Relaxed structures: P63/mmc Cd(0001) on Fm-3m Cu(100)

7 cells of Cd(0001) on 8 of Cu(100), with [1-100] along [011]; the film is strained by −2.2% and −3.2% in the plane and +6.0% along its normal. The learned potential PET-MAD placed the film on the substrate, for up to three pairs of terminations. DFT then relaxed up to 6 Å on each side of the interface, with the rest of the substrate held and the rest of the film rigid, and the same atoms of each slab alone.

The interface (Cd35Cu56), relaxed in r2SCAN+rVV10:
91
Lattice="-5.0479 0 0 -2.5239 -10.0957 0 0 0 38.4" pbc="T T F"
Cu -5.048 -7.573 7.024
Cu -2.524 -7.573 7.024
Cu -5.048 -5.049 7.024
Cu -2.524 -5.049 7.024
Cu -5.048 -2.525 7.024
Cu -2.524 -2.525 7.024
Cu -2.524 -0.001 7.024
Cu 0 -0.001 7.024
Cu -6.311 -8.835 8.742
Cu -3.787 -8.835 8.742
Cu -6.311 -6.311 8.742
Cu -3.787 -6.311 8.742
Cu -3.787 -3.787 8.742
Cu -1.263 -3.787 8.742
Cu -3.787 -1.263 8.742
Cu -1.263 -1.263 8.742
Cu -5.047 -7.571 10.52
Cu -2.523 -7.571 10.52
Cu -5.047 -5.047 10.52
Cu -2.523 -5.047 10.52
Cu -5.047 -2.523 10.52
Cu -2.523 -2.523 10.52
Cu -2.523 0.001 10.52
Cu 0.001 0.001 10.52
Cu -6.31 -8.834 12.274
Cu -3.786 -8.834 12.274
Cu -6.31 -6.31 12.274
Cu -3.786 -6.31 12.274
Cu -3.786 -3.786 12.274
Cu -1.262 -3.786 12.274
Cu -3.786 -1.262 12.274
Cu -1.262 -1.262 12.274
Cu -5.047 -5.051 14.044
Cu -2.523 -5.051 14.046
Cu -5.046 -2.516 14.048
Cu -2.524 -2.513 14.049
Cu -5.049 -10.091 14.059
Cu -5.048 -7.58 14.052
Cu -2.521 -7.582 14.054
Cu -5.044 0.001 14.059
Cu -3.784 -8.835 15.849
Cu -6.306 -6.323 15.824
Cu -3.785 -6.313 15.818
Cu -3.785 -3.775 15.812
Cu -1.26 -3.786 15.809
Cu -1.26 -1.259 15.839
Cu -6.306 -8.838 15.863
Cu -3.783 -1.255 15.852
Cu -5.038 -7.552 17.62
Cu -2.527 -7.554 17.62
Cu -5.043 -5.036 17.563
Cu -2.522 -5.048 17.563
Cu -2.516 -2.551 17.598
Cu -5.05 -2.535 17.597
Cu -2.513 -0.012 17.638
Cu -0.005 -0.001 17.637
Cd -3.792 -8.748 19.753
Cd -3.791 -5.902 19.792
Cd -1.266 -1.479 19.764
Cd -1.265 -4.348 19.852
Cd -6.315 -7.26 20.043
Cd -3.792 -3.001 19.977
Cd -3.792 -0.083 20.085
Cd -4.628 -7.282 22.695
Cd -2.12 -5.822 22.734
Cd -4.643 -4.407 22.698
Cd -2.111 -2.944 22.694
Cd -2.102 -0.066 22.721
Cd -7.167 -8.716 22.778
Cd -4.645 -1.52 22.759
Cd -3.815 -8.756 25.622
Cd -6.339 -7.314 25.622
Cd -3.815 -5.872 25.622
Cd -1.291 -4.43 25.622
Cd -3.815 -2.987 25.622
Cd -1.291 -1.545 25.622
Cd -3.815 -0.103 25.622
Cd -7.179 -8.762 28.559
Cd -4.655 -7.319 28.559
Cd -2.131 -5.877 28.559
Cd -4.655 -4.435 28.559
Cd -2.131 -2.993 28.559
Cd -4.655 -1.55 28.559
Cd -2.131 -0.108 28.559
Cd -3.814 -8.758 31.496
Cd -6.338 -7.315 31.496
Cd -3.814 -5.873 31.496
Cd -1.29 -4.431 31.496
Cd -3.814 -2.989 31.496
Cd -1.29 -1.546 31.496
Cd -3.814 -0.104 31.496

The strained slab of P63/mmc Cd(0001) alone (Cd35), relaxed in r2SCAN+rVV10:
35
Lattice="-5.0479 0 0 -2.5239 -10.0957 0 0 0 25.6" pbc="T T F"
Cd -3.785 -8.71 6.986
Cd -6.308 -7.268 6.971
Cd -3.786 -5.826 6.992
Cd -1.262 -4.383 6.993
Cd -3.786 -2.942 6.98
Cd -1.262 -1.498 6.988
Cd -3.784 -0.057 6.98
Cd -7.129 -8.707 9.916
Cd -4.606 -7.266 9.932
Cd -2.082 -5.823 9.925
Cd -4.606 -4.381 9.927
Cd -2.082 -2.938 9.932
Cd -4.605 -1.496 9.918
Cd -2.081 -0.054 9.934
Cd -3.772 -8.726 12.795
Cd -6.296 -7.284 12.795
Cd -3.772 -5.842 12.795
Cd -1.248 -4.4 12.795
Cd -3.772 -2.957 12.795
Cd -1.248 -1.515 12.795
Cd -3.772 -0.073 12.795
Cd -7.136 -8.732 15.731
Cd -4.612 -7.289 15.731
Cd -2.088 -5.847 15.731
Cd -4.612 -4.405 15.731
Cd -2.088 -2.963 15.731
Cd -4.612 -1.52 15.731
Cd -2.088 -0.078 15.731
Cd -3.77 -8.728 18.668
Cd -6.294 -7.285 18.668
Cd -3.77 -5.843 18.668
Cd -1.246 -4.401 18.668
Cd -3.77 -2.959 18.668
Cd -1.246 -1.516 18.668
Cd -3.77 -0.074 18.668
